Tetragonal TaV2Mo5 from first principles

This crystal was modelled from TaW2Mo5 (I4/mmm; itself a constructed crystal) by replacing W by V.

r2SCAN: meta-GGA DFT (our DFT code), gave the structure
PBEsol: plane-wave DFT (our DFT code), relaxed for itself

Computing times, on virtual CPUs of a shared AMD EPYC server
Method | k-points | One run
r2SCAN (our DFT code) | 8×8×8 | 44 s on 1 CPU
PBEsol (our DFT code) | 8×8×8 | 39 s on 1 CPU
v2-sregTM (VASP) | 8×8×8 | not given
r2SCAN+SOC (our DFT code) | 8×8×8 | 3.3 min on 6 CPUs
HSE06 (our DFT code) | 7×7×7 | 2 min on 6 CPUs
One run is the wall time to compute the 8-atom cell from scratch, at fixed geometry with those k-points, plus any analysis of its bands, orbitals and charges, which differs between methods.

The resistivity is only the part that phonons cause in a perfect, ordered crystal, by the Boltzmann equation with harmonic phonons and no thermal expansion. In tests, half of 74 compounds measured 1.1 to 2 times r2SCAN's value, or 1.2 to 2.1 times PBEsol's, in part from their defects. A quarter measured more, carbides often several times as much, and a few about a third less than was computed. Spin-orbit coupling is left out, and can matter with Ta: in tests with Ta, W, Re, Ir and Pt, leaving it out put the resistivity 4 to 36% low. The mean over directions is the inverse of the mean conductivity, and is near a polycrystal's value.

The crystal is tetragonal (I4/mmm). Its primitive cell in JSON:
{"lattice_angstrom": [[-3.1245, 3.1245, 3.132], [3.1245, -3.1245, 3.132], [3.1245, 3.1245, -3.132]], "species": ["Mo", "Mo", "Mo", "Mo", "Mo", "Ta", "V", "V"], "fractional": [[0.5, 0.5, 0.0], [0.5, 0.5, 0.5], [0.5, 0.0, 0.0], [0.0, 0.0, 0.5], [0.0, 0.5, 0.0], [0.0, 0.0, 0.0], [0.5, 0.0, 0.5], [0.0, 0.5, 0.5]]}

Property | r2SCAN | PBEsol
Formation energy (eV/atom) | −0.114 | −0.107
Volume per atom (Å³) | 15.29 | 14.99
Resistivity from phonons at 300 K (mean over directions), in μΩ cm | 5.18 | 4.88
Bulk modulus (GPa) | n/a | 251

It has no band gap in r2SCAN, and the states at the Fermi level are mainly Mo d and V d. It has none in HSE06 either.

At 0 K, r2SCAN finds no imaginary vibration in a supercell of 64 atoms.